Relaxed surfaces of MnCo3B4 (Pm)

Miller indices refer to the conventional cell with roughly a = 5.3 Å, b = 3.0 Å, c = 4.0 Å, beta = 90.2°. A slab's termination, or an adsorbate's site, needn't be the most stable one. Unless it was free, the lattice is the bulk crystal's, which may come from another functional.

A (001) slab (12 B, 9 Co and 3 Mn atoms, net moment 10.5 μB), relaxed in r2SCAN with the first 12 atoms held:
24
Lattice="3.0016 0 0 0 5.2935 0 0 0 25.17" pbc="T T F"
B 0 0.065 6.01
Co 1.501 3.822 6.008
B 0 2.421 6.787
Co 1.501 0.924 6.877
B 1.501 2.78 7.797
Mn 0 4.379 7.902
Co 0 1.823 8.828
B 1.501 0.314 8.929
Co 1.501 3.697 9.826
B 0 5.253 9.837
Co 1.501 1.053 10.84
B 0 2.549 10.813
B 1.501 2.926 11.783
Mn 0 4.471 11.817
B 1.501 0.366 12.825
Co 0 1.893 12.791
B 0 0.015 13.753
Co 1.501 3.801 13.799
Co 1.501 1.097 14.728
B 0 2.655 14.745
B 1.501 2.928 15.688
Mn 0 4.555 15.977
Co 0 1.791 16.588
B 1.501 0.534 16.701

A (001) slab (12 B, 9 Co and 3 Mn atoms, net moment 10.4 μB), relaxed in r2SCAN with the first 12 atoms held:
24
Lattice="3.0016 0 0 0 5.2935 0 0 0 25.17" pbc="T T F"
B 1.501 0.537 5.963
Co 0 1.793 6.078
Mn 0 4.553 6.683
B 1.501 2.929 6.982
Co 1.501 1.098 7.934
B 0 2.654 7.925
B 0 0.009 8.907
Co 1.501 3.796 8.876
B 1.501 0.374 9.826
Co 0 1.878 9.877
B 1.501 2.908 10.891
Mn 0 4.48 10.855
Co 1.501 1.065 11.842
B 0 2.544 11.851
B 0 5.224 12.805
Co 1.501 3.632 12.862
B 1.501 0.271 13.725
Co 0 1.782 13.852
Mn 0 4.343 14.764
B 1.501 2.74 14.876
Co 1.501 0.885 15.79
B 0 2.381 15.886
B 0 0.033 16.658
Co 1.501 3.786 16.659

A (001) slab with H2O added as an adsorbate (24 B, 18 Co, 2 H, 6 Mn and 1 O atoms, net moment 20.6 μB), relaxed in r2SCAN with the first 24 atoms held:
51
Lattice="-6.0031 0 0 -3.0016 -5.2935 0 0 0 25.17" pbc="T T F"
B -6.003 -5.228 6.01
B -3.002 -5.228 6.01
Co -4.502 -1.472 6.008
Co -1.501 -1.472 6.008
B -6.003 -2.873 6.787
B -3.002 -2.873 6.787
Co -7.504 -4.369 6.877
Co -4.502 -4.369 6.877
B -4.502 -2.514 7.797
B -1.501 -2.514 7.797
Mn -6.003 -0.914 7.902
Mn -3.002 -0.914 7.902
Co -6.003 -3.47 8.828
Co -3.002 -3.47 8.828
B -7.504 -4.979 8.929
B -4.502 -4.979 8.929
Co -4.502 -1.596 9.826
Co -1.501 -1.596 9.826
B -6.003 -0.04 9.837
B -3.002 -0.04 9.837
Co -7.504 -4.24 10.84
Co -4.502 -4.24 10.84
B -6.003 -2.745 10.813
B -3.002 -2.745 10.813
B -4.505 -2.369 11.783
B -1.498 -2.369 11.783
Mn -6.003 -0.82 11.817
Mn -3.002 -0.824 11.817
B -7.503 -4.932 12.83
B -4.504 -4.932 12.829
Co -6.003 -3.407 12.799
Co -3.002 -3.41 12.782
B -6.003 -0.015 13.746
B -6.003 -5.261 13.766
Co -4.483 -1.506 13.791
Co -1.52 -1.506 13.791
Co -7.56 -4.197 14.737
Co -4.446 -4.197 14.737
B -6.003 -2.657 14.738
B -3.002 -2.641 14.782
B -4.513 -2.354 15.694
B -1.49 -2.353 15.694
Mn -3.002 -0.731 15.917
Mn -6.003 -0.767 15.975
Co -6.003 -3.544 16.566
B -7.514 -4.795 16.687
B -4.492 -4.795 16.687
Co -3.002 -3.503 16.697
O -2.992 -2.633 18.603
H -2.207 -2.068 18.586
H -3.738 -2.017 18.591

A (001) slab with H2O added as an adsorbate (24 B, 18 Co, 2 H, 6 Mn and 1 O atoms, net moment 20.3 μB), relaxed in r2SCAN with the first 24 atoms held:
51
Lattice="-6.0031 0 0 -3.0016 -5.2935 0 0 0 25.17" pbc="T T F"
B -7.504 -4.756 5.963
B -4.502 -4.756 5.963
Co -6.003 -3.5 6.078
Co -3.002 -3.5 6.078
Mn -6.003 -0.741 6.683
Mn -3.002 -0.741 6.683
B -4.502 -2.365 6.982
B -1.501 -2.365 6.982
Co -7.504 -4.196 7.934
Co -4.502 -4.196 7.934
B -6.003 -2.639 7.925
B -3.002 -2.639 7.925
B -6.003 -5.285 8.907
B -3.002 -5.285 8.907
Co -4.502 -1.497 8.876
Co -1.501 -1.497 8.876
B -7.504 -4.92 9.826
B -4.502 -4.92 9.826
Co -6.003 -3.416 9.877
Co -3.002 -3.416 9.877
B -4.502 -2.385 10.891
B -1.501 -2.385 10.891
Mn -6.003 -0.814 10.855
Mn -3.002 -0.814 10.855
Co -7.492 -4.234 11.844
Co -4.514 -4.232 11.842
B -3.001 -2.749 11.845
B -6.003 -2.744 11.855
B -6.002 -0.065 12.805
B -3.002 -0.069 12.828
Co -4.492 -1.652 12.864
Co -1.51 -1.649 12.863
B -7.519 -5.022 13.731
B -4.488 -5.017 13.727
Co -2.999 -3.488 13.812
Co -6.004 -3.519 13.86
B -4.506 -2.538 14.824
B -1.497 -2.529 14.837
Mn -6.01 -0.969 14.762
Mn -2.995 -0.885 14.831
Co -7.68 -4.378 15.827
Co -4.33 -4.391 15.82
B -3.009 -2.801 15.795
B -5.992 -3.077 15.951
B -6.007 -4.875 16.501
Co -4.569 -1.569 16.634
Co -1.431 -1.61 16.687
B -6.007 -0.15 16.763
H -2.02 -3.18 18.462
O -1.739 -2.283 18.704
H -6.851 -2.392 19.054

A (001) slab (24 B, 18 Co and 6 Mn atoms, net moment 20.4 μB), relaxed in r2SCAN with the first 24 atoms held:
48
Lattice="-6.0031 0 0 -3.0016 -5.2935 0 0 0 25.17" pbc="T T F"
B -7.504 -4.756 5.963
B -4.502 -4.756 5.963
Co -6.003 -3.5 6.078
Co -3.002 -3.5 6.078
Mn -6.003 -0.741 6.683
Mn -3.002 -0.741 6.683
B -4.502 -2.365 6.982
B -1.501 -2.365 6.982
Co -7.504 -4.196 7.934
Co -4.502 -4.196 7.934
B -6.003 -2.639 7.925
B -3.002 -2.639 7.925
B -6.003 -5.285 8.907
B -3.002 -5.285 8.907
Co -4.502 -1.497 8.876
Co -1.501 -1.497 8.876
B -7.504 -4.92 9.826
B -4.502 -4.92 9.826
Co -6.003 -3.416 9.877
Co -3.002 -3.416 9.877
B -4.502 -2.385 10.891
B -1.501 -2.385 10.891
Mn -6.003 -0.814 10.855
Mn -3.002 -0.814 10.855
Co -7.492 -4.232 11.843
Co -4.514 -4.232 11.843
B -3.002 -2.749 11.845
B -6.003 -2.744 11.856
B -6.003 -0.064 12.803
B -3.002 -0.07 12.825
Co -4.493 -1.653 12.863
Co -1.51 -1.651 12.864
B -7.518 -5.019 13.726
B -4.488 -5.018 13.727
Co -3.002 -3.488 13.817
Co -6.003 -3.52 13.863
B -4.507 -2.543 14.836
B -1.497 -2.542 14.835
Mn -6.003 -0.974 14.756
Mn -3.002 -0.892 14.824
Co -7.667 -4.389 15.814
Co -4.34 -4.39 15.813
B -3.002 -2.811 15.814
B -6.003 -3.083 15.971
B -6.004 -4.903 16.518
Co -4.568 -1.57 16.646
Co -1.435 -1.572 16.646
B -6.005 -0.133 16.752

A (001) slab with NH3 added as an adsorbate (24 B, 18 Co, 3 H, 6 Mn and 1 N atoms, net moment 20.2 μB), relaxed in r2SCAN with the first 24 atoms held:
52
Lattice="-6.0031 0 0 -3.0016 -5.2935 0 0 0 25.17" pbc="T T F"
B -7.504 -4.756 5.963
B -4.502 -4.756 5.963
Co -6.003 -3.5 6.078
Co -3.002 -3.5 6.078
Mn -6.003 -0.741 6.683
Mn -3.002 -0.741 6.683
B -4.502 -2.365 6.982
B -1.501 -2.365 6.982
Co -7.504 -4.196 7.934
Co -4.502 -4.196 7.934
B -6.003 -2.639 7.925
B -3.002 -2.639 7.925
B -6.003 -5.285 8.907
B -3.002 -5.285 8.907
Co -4.502 -1.497 8.876
Co -1.501 -1.497 8.876
B -7.504 -4.92 9.826
B -4.502 -4.92 9.826
Co -6.003 -3.416 9.877
Co -3.002 -3.416 9.877
B -4.502 -2.385 10.891
B -1.501 -2.385 10.891
Mn -6.003 -0.814 10.855
Mn -3.002 -0.814 10.855
Co -7.531 -4.237 11.839
Co -4.475 -4.237 11.839
B -6.003 -2.753 11.844
B -3.002 -2.732 11.862
B -6.003 -0.078 12.846
B -3.002 -0.055 12.792
Co -4.526 -1.64 12.863
Co -1.477 -1.64 12.862
B -7.489 -5.013 13.738
B -4.517 -5.012 13.738
Co -6.004 -3.476 13.798
Co -3.001 -3.519 13.849
Mn -3.001 -0.957 14.742
B -4.512 -2.544 14.812
B -1.491 -2.543 14.813
Mn -6.003 -0.839 14.912
Co -7.342 -4.388 15.783
Co -4.664 -4.388 15.782
B -6.003 -2.801 15.828
B -3.001 -3.109 15.928
Co -4.345 -1.637 16.61
Co -1.657 -1.637 16.611
B -3.002 -4.776 16.769
B -3.001 -0.159 16.819
N -3.002 -4.754 18.373
H -8.165 -5.21 18.732
H -3.841 -5.214 18.732
H -3.004 -3.773 18.66

A (001) slab with NH3 added as an adsorbate (24 B, 18 Co, 3 H, 6 Mn and 1 N atoms, net moment 20.6 μB), relaxed in r2SCAN with the first 24 atoms held:
52
Lattice="-6.0031 0 0 -3.0016 -5.2935 0 0 0 25.17" pbc="T T F"
B -6.003 -5.228 6.01
B -3.002 -5.228 6.01
Co -4.502 -1.472 6.008
Co -1.501 -1.472 6.008
B -6.003 -2.873 6.787
B -3.002 -2.873 6.787
Co -7.504 -4.369 6.877
Co -4.502 -4.369 6.877
B -4.502 -2.514 7.797
B -1.501 -2.514 7.797
Mn -6.003 -0.914 7.902
Mn -3.002 -0.914 7.902
Co -6.003 -3.47 8.828
Co -3.002 -3.47 8.828
B -7.504 -4.979 8.929
B -4.502 -4.979 8.929
Co -4.502 -1.596 9.826
Co -1.501 -1.596 9.826
B -6.003 -0.04 9.837
B -3.002 -0.04 9.837
Co -7.504 -4.24 10.84
Co -4.502 -4.24 10.84
B -6.003 -2.745 10.813
B -3.002 -2.745 10.813
B -4.499 -2.369 11.783
B -1.504 -2.369 11.783
Mn -6.003 -0.824 11.818
Mn -3.002 -0.821 11.817
B -7.506 -4.933 12.828
B -4.501 -4.933 12.828
Co -6.003 -3.409 12.781
Co -3.002 -3.408 12.799
B -3.002 -0.016 13.744
B -3.002 -5.259 13.768
Co -4.522 -1.505 13.793
Co -1.481 -1.505 13.793
Co -7.444 -4.2 14.737
Co -4.563 -4.2 14.737
B -3.002 -2.661 14.736
B -6.003 -2.641 14.78
B -4.494 -2.359 15.693
B -1.51 -2.359 15.693
Mn -6.003 -0.731 15.927
Mn -3.002 -0.774 15.971
Co -3.002 -3.543 16.567
B -7.489 -4.79 16.69
B -4.518 -4.79 16.69
Co -6.003 -3.499 16.707
N -6.003 -2.737 18.578
H -6.825 -2.152 18.687
H -5.181 -2.152 18.687
H -6.003 -3.446 19.302

A (001) slab with NH3 added as an adsorbate (24 B, 18 Co, 3 H, 6 Mn and 1 N atoms, net moment 20.3 μB), relaxed in r2SCAN with the first 24 atoms held:
52
Lattice="-6.0031 0 0 -3.0016 -5.2935 0 0 0 25.17" pbc="T T F"
B -7.504 -4.756 5.963
B -4.502 -4.756 5.963
Co -6.003 -3.5 6.078
Co -3.002 -3.5 6.078
Mn -6.003 -0.741 6.683
Mn -3.002 -0.741 6.683
B -4.502 -2.365 6.982
B -1.501 -2.365 6.982
Co -7.504 -4.196 7.934
Co -4.502 -4.196 7.934
B -6.003 -2.639 7.925
B -3.002 -2.639 7.925
B -6.003 -5.285 8.907
B -3.002 -5.285 8.907
Co -4.502 -1.497 8.876
Co -1.501 -1.497 8.876
B -7.504 -4.92 9.826
B -4.502 -4.92 9.826
Co -6.003 -3.416 9.877
Co -3.002 -3.416 9.877
B -4.502 -2.385 10.891
B -1.501 -2.385 10.891
Mn -6.003 -0.814 10.855
Mn -3.002 -0.814 10.855
Co -7.492 -4.234 11.844
Co -4.514 -4.233 11.841
B -3.002 -2.749 11.845
B -6.003 -2.745 11.855
B -6.002 -0.065 12.806
B -3.002 -0.067 12.826
Co -4.493 -1.652 12.864
Co -1.51 -1.648 12.863
B -7.519 -5.022 13.733
B -4.488 -5.016 13.726
Co -3 -3.487 13.813
Co -6.003 -3.519 13.86
B -4.506 -2.538 14.826
B -1.495 -2.528 14.845
Mn -6.013 -0.97 14.762
Mn -2.991 -0.886 14.825
Co -7.677 -4.38 15.821
Co -4.335 -4.389 15.824
B -3.009 -2.8 15.798
B -5.996 -3.074 15.949
B -6.012 -4.892 16.506
Co -4.556 -1.554 16.631
Co -1.428 -1.616 16.704
B -6.01 -0.151 16.759
H -2.387 -2.892 18.684
N -1.697 -2.147 18.688
H -6.837 -2.53 19.055
H -2.011 -1.403 19.298
